Relaxed structures: amorphous Ni85Zr15

A learned potential made each cell by melting and quenching, and DFT then relaxed it at 0 K.

A cell of the glass, with its volume free (Ni85Zr15), relaxed in r2SCAN:
100
Lattice="10.6748 0 0 0 10.6748 0 0 0 10.6748" pbc="T T T"
Ni 2.925 0.189 0.082
Ni 7.52 3.252 0.22
Zr 3.253 2.647 0.307
Ni 0.737 1.48 0.429
Ni 4.579 4.976 0.516
Ni 5.324 0.778 0.579
Zr 8.259 0.811 0.817
Zr 9.045 7.359 0.902
Ni 6.148 6.72 0.952
Ni 2.287 5.223 1.133
Ni 2.219 8.984 1.116
Ni 10.61 9.932 1.067
Ni 6.674 9.191 1.221
Ni 9.683 3.052 1.251
Ni 3.853 7.205 1.382
Ni 5.697 2.89 1.584
Ni 10.565 5.135 1.63
Ni 0.942 7.211 1.615
Ni 8.042 5.033 1.692
Ni 1.349 3.143 2.109
Ni 1.907 0.451 2.253
Ni 8.631 9.622 2.486
Zr 4.326 9.722 2.453
Ni 10.252 1.15 2.634
Ni 5.654 5.096 2.595
Ni 6.429 0.737 2.709
Ni 3.73 3.703 2.741
Ni 7.916 2.759 2.828
Ni 7.324 7.128 2.846
Ni 4.15 1.473 3.008
Ni 3.304 5.887 3.204
Ni 9.495 6.337 3.315
Ni 5.08 7.336 3.462
Zr 0.398 9.16 3.473
Ni 1.058 5.937 3.612
Ni 2.664 8.115 3.605
Ni 6.551 9.2 3.728
Ni 2.002 2.068 3.942
Zr 10.172 3.59 3.857
Ni 5.915 2.913 4.037
Ni 7.418 4.937 4.022
Ni 8.711 8.236 4.407
Zr 8.3 0.672 4.486
Ni 2.814 10.583 4.541
Ni 2.353 4.23 4.616
Ni 0.411 0.749 4.864
Ni 5.379 0.465 4.953
Ni 6.782 7.05 5.177
Ni 3.932 2.522 5.259
Zr 4.86 5.228 5.269
Ni 0.037 7.252 5.342
Ni 7.958 3.144 5.409
Ni 2.46 6.626 5.442
Ni 9.098 5.443 5.468
Zr 4.464 8.717 5.706
Ni 9.846 9.619 5.835
Ni 7.241 9.358 5.907
Ni 0.573 4.818 5.977
Ni 1.667 8.973 6.033
Ni 10.033 2.416 6.21
Ni 1.83 2.327 6.298
Ni 7.151 5.064 6.692
Ni 8.689 7.401 6.673
Ni 3.586 0.581 6.792
Zr 5.909 2.566 6.94
Ni 2.739 4.709 6.907
Ni 0.759 0.329 7.101
Ni 6.133 0.106 7.324
Ni 6.172 7.078 7.467
Ni 3.638 7 7.57
Ni 9.504 5.274 7.723
Zr 1.042 6.722 7.744
Zr 8.832 0.607 7.753
Ni 8.358 3.266 7.897
Ni 4.929 4.934 7.949
Ni 10.372 8.924 7.927
Ni 3.586 2.887 8.038
Ni 7.776 8.963 8.045
Zr 0.627 3.401 8.228
Ni 5.051 8.944 8.271
Zr 2.516 9.436 8.585
Ni 2.111 1.307 8.803
Ni 4.562 0.804 9.022
Ni 9.192 7.133 9.063
Ni 7.003 1.719 9.206
Ni 2.86 4.952 9.322
Ni 0.121 0.084 9.43
Zr 7.032 5.332 9.416
Ni 4.801 6.799 9.604
Ni 9.501 2.237 9.707
Ni 5.344 3.244 9.689
Ni 6.578 10.214 9.668
Ni 6.887 7.919 9.844
Ni 8.899 9.427 10.018
Ni 9.327 4.68 10.119
Ni 0.57 6.009 10.11
Ni 2.56 7.26 10.098
Ni 0.48 8.386 10.079
Ni 0.885 3.759 10.585
Ni 4.558 9.041 10.582

A cell of the glass, with its volume free (Ni85Zr15), relaxed in r2SCAN:
100
Lattice="10.6793 0 0 0 10.6793 0 0 0 10.6793" pbc="T T T"
Zr 3.654 10.627 0.126
Ni 6.358 1.631 0.167
Ni 10.089 0.449 0.433
Zr 1.292 4.066 0.409
Ni 2.912 8.042 0.435
Ni 4.269 2.404 0.513
Ni 5.492 6.419 0.746
Ni 1.627 1.28 0.989
Ni 3.234 5.811 1.077
Ni 0.916 6.53 1.146
Ni 7.659 5.712 1.257
Ni 7.183 8.255 1.28
Zr 0.697 9.144 1.42
Ni 10.151 2.586 1.475
Ni 5.88 10.42 1.486
Ni 7.823 3.365 1.56
Ni 9.356 7.268 1.568
Ni 3.349 3.688 2.044
Ni 5.669 4.38 1.975
Ni 8.124 1.167 2.12
Ni 9.848 4.944 2.082
Ni 8.909 9.699 2.088
Ni 5.921 2.119 2.493
Zr 4.779 8.292 2.473
Ni 2.661 9.991 2.507
Ni 3.776 1.3 2.656
Ni 2.428 7.379 2.781
Ni 0.042 0.613 2.913
Ni 1.49 2.488 2.968
Ni 6.367 6.466 3.163
Ni 4.081 5.57 3.264
Ni 7.677 4.474 3.53
Ni 0.106 7.365 3.464
Zr 1.479 5.048 3.571
Ni 6.571 10.544 3.697
Zr 8.19 8.22 3.972
Zr 9.785 2.85 4.136
Ni 3.423 3.146 4.25
Ni 8.759 0.276 4.298
Ni 9.479 5.639 4.34
Ni 4.385 9.966 4.315
Ni 7.295 2.227 4.413
Ni 2.22 8.86 4.542
Ni 10.643 9.482 4.483
Ni 5.068 1.561 4.721
Zr 2.366 0.733 4.928
Ni 3.808 7.164 4.883
Zr 5.561 4.342 5.023
Ni 5.913 8.249 5.119
Ni 7.39 6.149 5.371
Ni 1.431 3.025 5.515
Ni 1.488 6.86 5.479
Ni 3.093 5.001 5.71
Ni 10.589 0.787 5.779
Ni 9.896 7.479 5.866
Ni 8.318 4.035 5.962
Ni 0.095 4.958 6.129
Ni 8.956 9.718 6.325
Ni 8.348 1.53 6.432
Ni 3.782 9.012 6.418
Zr 6.141 10.66 6.45
Ni 3.824 2.398 6.624
Ni 5.265 6.548 6.647
Ni 6.325 2.772 6.912
Ni 7.534 7.832 6.894
Zr 1.251 9.185 7.038
Ni 10.328 2.798 7.083
Ni 3.052 6.756 7.372
Ni 1.489 1.347 7.485
Ni 9.025 5.932 7.493
Ni 4.657 4.44 7.716
Ni 6.867 5.238 7.696
Ni 0.681 6.625 7.761
Ni 3.504 0.236 7.883
Zr 2.092 4.058 7.862
Ni 5.487 8.487 7.975
Ni 9.611 8.236 8.14
Ni 8.406 3.442 8.295
Zr 9.678 0.392 8.469
Ni 7.623 9.545 8.504
Ni 7.229 1.385 8.625
Ni 10.524 4.565 8.696
Ni 4.866 2.168 8.808
Ni 3.275 8.696 8.87
Ni 4.671 6.445 9.163
Ni 5.58 10.558 9.16
Ni 2.621 2.093 9.51
Ni 0.942 8.329 9.545
Ni 1.37 10.664 9.524
Ni 0.232 2.325 9.59
Ni 2.136 6.246 9.619
Zr 7.472 7.076 9.563
Ni 10.1 6.523 9.917
Zr 6.399 4.038 9.988
Ni 3.724 4.322 9.972
Ni 8.599 2.121 10.36
Ni 5.312 8.588 10.413
Ni 9.363 8.832 10.413
Ni 9.133 4.401 10.529
Ni 7.738 10.462 10.669

A cell of the glass, with its volume free (Ni85Zr15), relaxed in r2SCAN:
100
Lattice="10.6716 0 0 0 10.6716 0 0 0 10.6716" pbc="T T T"
Zr 3.894 3.354 0.112
Ni 8.074 4.015 0.056
Ni 10.076 5.362 0.213
Ni 0.857 7.343 0.409
Ni 2.267 5.441 0.48
Ni 4.107 0.78 0.602
Ni 4.699 5.954 0.575
Zr 7.328 6.605 0.607
Ni 1.776 1.433 0.693
Zr 0.176 9.891 0.655
Zr 6.58 0.199 0.848
Ni 8.432 9.171 1.006
Zr 10.319 2.81 1.334
Ni 5.341 8.406 1.328
Ni 6.166 4.315 1.38
Ni 2.903 9.625 1.412
Ni 7.617 2.482 1.778
Ni 9.602 7.198 1.826
Ni 0.692 5.706 2.143
Ni 5.251 2.175 2.207
Ni 1.97 3.656 2.172
Ni 8.974 0.543 2.318
Ni 8.66 4.796 2.36
Zr 3.323 6.972 2.427
Ni 1.189 8.23 2.642
Ni 2.991 1.487 2.693
Ni 4.15 4.384 2.805
Ni 5.865 6.334 2.795
Ni 4.935 10.512 2.907
Ni 1.022 10.594 2.859
Ni 9.739 9.12 3.206
Zr 7.2 8.958 3.291
Ni 0.679 1.942 3.641
Ni 8.966 2.608 3.677
Ni 0.081 4.2 3.733
Ni 8.226 6.719 3.708
Ni 2.96 9.482 3.701
Ni 6.945 1.1 3.762
Zr 6.487 3.933 4.009
Ni 2.163 5.421 4.085
Ni 4.932 8.18 4.131
Zr 10.648 6.822 4.417
Ni 4.632 1.758 4.454
Ni 4.401 5.837 4.83
Ni 2.396 0.652 4.898
Ni 8.801 4.672 4.926
Ni 2.603 7.647 5.029
Ni 0.812 9.391 4.979
Zr 9.359 0.362 5.05
Zr 2.439 3.234 5.07
Ni 6.582 6.555 5.283
Ni 4.493 10.158 5.452
Ni 10.404 2.763 5.631
Ni 8.948 8.464 5.567
Ni 6.594 9.138 5.685
Ni 8.026 2.613 5.89
Ni 4.837 3.703 5.997
Ni 0.617 4.977 6.141
Zr 6.233 1.169 6.527
Ni 4.602 7.814 6.458
Ni 2.73 5.886 6.555
Ni 9.163 6.227 6.556
Ni 1.051 1.121 6.719
Ni 0.843 7.627 6.74
Ni 3.672 1.646 6.792
Ni 7.071 4.677 6.878
Ni 9.368 4.031 7.233
Ni 10.51 9.898 7.21
Ni 4.954 5.636 7.344
Zr 2.696 9.844 7.257
Ni 8.042 9.918 7.306
Ni 9.309 1.431 7.705
Zr 7.058 7.312 7.679
Ni 0.822 3.103 7.781
Ni 3 3.829 7.766
Ni 5.519 9.578 7.839
Ni 9.504 8 7.948
Ni 5.206 3.117 8.239
Ni 2.91 7.579 8.197
Ni 7.612 3 8.495
Zr 0.751 5.838 8.677
Ni 7.105 0.638 8.927
Ni 2.539 1.771 8.907
Ni 8.59 5.507 8.923
Ni 4.72 0.928 8.984
Ni 0.871 8.689 9.04
Ni 3.56 5.523 9.217
Ni 0.351 1.036 9.32
Ni 5.162 7.304 9.332
Ni 9.21 10.008 9.338
Ni 9.838 3.337 9.394
Ni 6.161 4.983 9.379
Ni 7.033 8.925 9.728
Ni 2.435 10.297 9.862
Ni 4.629 9.483 10.01
Ni 1.387 3.528 10.098
Ni 9.368 7.639 10.118
Ni 8.777 1.431 10.433
Ni 6.268 2.48 10.394
Ni 3.058 7.759 10.525

A cell of the glass, with its volume free (Ni85Zr15), relaxed in r2SCAN:
100
Lattice="10.6665 0 0 0 10.6665 0 0 0 10.6665" pbc="T T T"
Ni 4.332 9.737 0.043
Ni 6.122 4.845 0.137
Ni 3.909 1.382 0.395
Ni 8.429 4.924 0.482
Ni 1.9 6.342 0.463
Ni 7.816 7.25 0.515
Ni 3.744 3.781 0.658
Ni 9.765 2.714 0.823
Ni 10.498 0.256 0.919
Ni 0.126 4.824 1.127
Ni 4.298 6.154 1.084
Ni 5.639 8.128 1.103
Ni 7.468 9.634 1.109
Ni 2.187 10.225 1.163
Zr 1.54 2.137 1.399
Ni 5.807 2.536 1.397
Ni 8.138 1.128 1.529
Ni 3.193 8.154 1.635
Zr 0.391 8.094 2.001
Zr 5.123 0.152 2.342
Ni 9.302 6.05 2.394
Ni 5.189 4.428 2.494
Ni 3.726 2.516 2.662
Zr 7.864 3.534 2.669
Zr 2.32 5.057 2.708
Ni 9.267 9.822 2.665
Zr 6.812 6.614 2.884
Ni 9.887 1.62 3.104
Ni 10.453 3.929 3.206
Ni 0.85 0.039 3.261
Ni 7.068 9.231 3.295
Ni 4.825 8.419 3.388
Ni 2.935 9.85 3.423
Ni 7.472 1.05 3.667
Ni 4.358 6.178 3.798
Ni 2.357 7.623 3.81
Ni 1.665 2.41 3.909
Ni 5.658 2.384 4.103
Ni 0.307 6.367 4.14
Ni 8.784 7.616 4.265
Ni 6.262 4.664 4.532
Ni 0.204 8.781 4.488
Ni 3.566 1.154 4.614
Ni 8.855 5.168 4.631
Ni 3.714 3.852 4.73
Ni 5.61 10.58 4.844
Ni 9.01 2.737 5.016
Ni 6.454 8.168 5.244
Zr 8.718 10.209 5.158
Ni 0.184 1.238 5.428
Ni 2.605 5.915 5.433
Zr 0.717 4.218 5.54
Ni 1.864 10.218 5.524
Zr 3.972 8.562 5.799
Ni 7.257 1.394 6.047
Ni 4.946 5.828 6.024
Ni 7.42 6.166 6.113
Ni 1.43 7.736 6.122
Ni 2.422 2.342 6.267
Ni 7.349 3.791 6.329
Ni 9.911 6.908 6.333
Zr 5.12 2.557 6.677
Ni 10.57 9.573 6.77
Ni 3.654 0.246 6.926
Ni 8.135 8.303 6.906
Ni 9.399 4.706 7.102
Ni 6.189 10.088 7.054
Ni 3.208 4.488 7.203
Ni 5.952 7.484 7.469
Ni 1.266 0.803 7.562
Zr 9.44 2.098 7.63
Ni 3.559 6.84 7.695
Ni 8.586 10.379 7.827
Ni 0.915 3.545 7.924
Ni 2.008 8.992 7.966
Ni 5.549 5.058 8.136
Ni 6.986 1.395 8.449
Zr 1.085 6.182 8.428
Ni 4.38 9.053 8.376
Ni 9.98 8.112 8.51
Ni 7.524 3.855 8.636
Zr 8.11 6.271 8.739
Ni 4.806 0.634 8.888
Zr 2.958 2.466 8.923
Ni 10.665 10.302 9.102
Zr 6.871 9.217 9.364
Ni 5.409 2.935 9.536
Ni 9.903 4.182 9.477
Ni 3.646 5.254 9.533
Ni 2.445 10.656 9.549
Ni 0.477 1.851 9.694
Ni 5.542 6.921 9.735
Ni 3.277 7.716 9.905
Ni 8.752 0.685 10.012
Ni 1.569 4.137 10.207
Ni 1.089 8.525 10.221
Ni 7.615 2.745 10.561
Ni 10.099 6.677 10.56
Ni 6.313 0.72 10.651
Ni 9.397 8.975 10.652

A cell of the glass, with its volume free (Ni85Zr15), relaxed in r2SCAN:
100
Lattice="10.6739 0 0 0 10.6739 0 0 0 10.6739" pbc="T T T"
Ni 1.822 2.466 0.03
Ni 5.617 3.173 0.129
Ni 2.16 10.619 0.102
Ni 10.061 2.77 0.224
Ni 7.017 7.083 0.208
Ni 3.424 6.124 0.442
Zr 6.593 9.901 0.383
Ni 7.611 1.922 0.481
Ni 0.329 7.248 0.505
Ni 8.851 8.61 0.62
Ni 9.313 0.334 0.694
Ni 4.886 7.902 1.009
Ni 0.354 9.544 1.089
Ni 10.036 4.995 1.176
Ni 2.456 8.113 1.329
Ni 4.1 10.155 1.429
Ni 5.811 5.472 1.522
Ni 0.657 1.198 1.616
Zr 3.702 3.912 1.732
Ni 5.465 1.347 1.764
Ni 3.025 1.528 1.923
Ni 8.656 6.672 1.907
Ni 1.593 5.811 1.964
Ni 1.038 3.503 2.199
Ni 6.562 3.326 2.341
Ni 7.813 0.564 2.437
Zr 9.227 2.685 2.675
Ni 1.994 10.087 2.675
Ni 3.704 6.422 2.828
Ni 8.433 9.027 2.956
Zr 0.323 7.9 3.08
Ni 3.911 8.683 3.137
Ni 6.004 9.927 3.127
Zr 6.333 7.307 3.194
Ni 10.145 10.658 3.221
Ni 10.269 5.359 3.438
Ni 7.765 4.951 3.49
Ni 5.307 4.86 3.803
Ni 4.017 0.33 3.882
Ni 6.394 1.565 3.93
Ni 4.238 2.704 3.943
Zr 1.705 1.636 4.113
Ni 8.731 7.004 4.33
Zr 2.146 5.003 4.447
Ni 0.041 3.409 4.712
Ni 1.076 9.894 4.818
Ni 8.322 0.354 4.861
Ni 2.502 8.045 4.885
Ni 8.224 2.765 5.001
Ni 7.263 8.882 5.045
Ni 4.526 6.743 5.176
Ni 4.837 9.059 5.171
Ni 9.66 9.072 5.227
Ni 6.064 3.278 5.512
Ni 9.094 4.991 5.51
Ni 0.357 6.848 5.459
Ni 6.73 5.776 5.72
Ni 4.181 4.535 5.855
Ni 2.836 0.03 6.132
Zr 5.774 0.462 6.075
Ni 3.739 2.249 6.241
Ni 1.402 2.547 6.457
Ni 2.456 6.387 6.596
Ni 0.523 4.829 6.742
Zr 10.449 0.562 6.841
Ni 9.683 3.022 6.809
Ni 6.288 7.94 6.945
Ni 1.02 8.724 6.869
Zr 8.948 7.123 6.992
Ni 7.781 1.536 7.1
Ni 8.183 9.752 7.068
Ni 7.612 4.053 7.24
Zr 3.68 8.559 7.411
Ni 4.963 6.02 7.45
Ni 2.633 4.227 7.631
Ni 4.254 0.599 8.073
Zr 5.303 3.353 8.071
Ni 0.651 6.729 8.221
Ni 6.119 9.867 8.396
Ni 1.971 10.384 8.418
Ni 2.54 2.02 8.507
Ni 9.493 4.835 8.456
Ni 7.141 6.051 8.481
Ni 0.451 3.058 8.625
Ni 3.167 6.231 8.861
Ni 8.701 2.548 8.985
Ni 7.776 8.384 9.025
Ni 8.422 0.2 9.149
Ni 6.338 1.403 9.197
Zr 10.393 9.055 9.229
Ni 5.343 7.68 9.27
Ni 0.187 0.911 9.6
Ni 2.126 8.206 9.683
Ni 3.501 3.897 9.817
Ni 4.113 9.653 9.815
Ni 5.319 5.423 9.883
Ni 9.207 6.638 9.889
Zr 1.114 5.006 10.073
Ni 4.092 1.41 10.348
Zr 7.824 4.484 10.625

A cell of the glass, with its volume free (Ni85Zr15), relaxed in r2SCAN:
100
Lattice="10.6688 0 0 0 10.6688 0 0 0 10.6688" pbc="T T T"
Ni 2.883 8.685 0.007
Ni 4.889 4.605 0.239
Zr 5.532 1.457 0.558
Ni 0.73 1.175 0.689
Ni 4.997 9.349 0.729
Ni 3.143 0.171 0.768
Ni 7.14 8.014 0.828
Ni 9.531 2.579 0.915
Ni 3.173 2.577 0.996
Zr 0.217 5.492 0.962
Ni 4.294 6.941 1
Ni 7.284 3.914 1.079
Zr 8.928 10.619 1.151
Ni 9.69 8.136 1.268
Ni 2.772 4.907 1.436
Ni 1.043 9.416 1.442
Ni 8.514 5.986 1.835
Ni 2.071 7.241 1.779
Ni 0.924 3.157 1.982
Ni 6.147 5.876 1.97
Ni 6.507 10.3 2.271
Ni 7.628 1.949 2.352
Ni 5.194 3.482 2.407
Ni 3.521 9.244 2.573
Ni 5.548 8.091 2.67
Ni 9.335 3.846 2.784
Zr 1.818 0.776 2.928
Ni 4.32 1.148 2.924
Ni 10.002 1.47 3.101
Ni 0.064 7.227 3.051
Ni 2.859 3.316 3.256
Ni 1.25 5.156 3.327
Zr 8.1 7.976 3.43
Ni 10.234 9.679 3.397
Zr 3.894 5.838 3.528
Ni 1.667 8.725 3.797
Zr 7.15 4.558 3.935
Ni 8.108 0.033 3.977
Ni 6.16 1.712 4.2
Ni 9.614 5.646 4.315
Ni 6.065 6.862 4.594
Ni 8.409 2.334 4.66
Zr 0.321 3.286 4.815
Ni 4.652 3.435 4.756
Zr 5.658 9.761 4.754
Ni 3.203 10.283 4.822
Ni 1.542 6.717 5.005
Ni 3.735 7.924 4.966
Ni 2.871 1.921 5.133
Ni 0.832 0.596 5.244
Ni 10.088 7.839 5.274
Ni 2.544 4.485 5.491
Ni 9.617 10.101 5.757
Ni 8.059 6.463 5.999
Ni 7.76 8.807 6.043
Ni 8.751 4.148 6.147
Ni 4.809 5.382 6.12
Ni 7.368 0.778 6.166
Ni 1.567 8.967 6.163
Ni 4.888 0.907 6.466
Ni 0.075 5.619 6.485
Ni 9.705 1.717 6.564
Zr 6.26 3.216 6.717
Ni 5.64 7.551 6.719
Ni 2.704 0.377 7.033
Ni 1.321 2.252 6.989
Ni 3.93 9.1 7.046
Ni 3.689 2.998 7.073
Zr 2.706 6.754 7.267
Ni 6.132 9.731 7.578
Ni 0.432 10.628 7.6
Ni 1.948 4.359 7.821
Ni 6.535 5.635 7.836
Zr 10.241 7.952 7.806
Ni 10.375 3.687 7.918
Ni 8.248 2.703 8.092
Ni 8.86 5.578 8.062
Ni 7.58 7.76 8.207
Zr 8.517 10.647 8.272
Ni 6.185 1.297 8.495
Ni 4.359 5.034 8.524
Ni 2.095 9.131 8.559
Ni 0.466 5.697 8.983
Ni 10.177 1.633 9.209
Ni 4.335 10.4 9.152
Zr 2.219 1.349 9.311
Ni 4.432 2.728 9.302
Zr 5.128 7.726 9.314
Ni 6.551 3.738 9.373
Ni 2.725 4.095 9.935
Ni 8.928 4.149 9.941
Ni 8.791 8.81 9.933
Ni 0.191 10.027 9.889
Ni 2.682 6.399 9.982
Ni 6.751 10.014 10.039
Ni 0.605 3.423 10.188
Ni 9.133 6.602 10.15
Ni 0.735 7.769 10.192
Ni 7.821 1.846 10.257
Ni 6.943 5.882 10.253
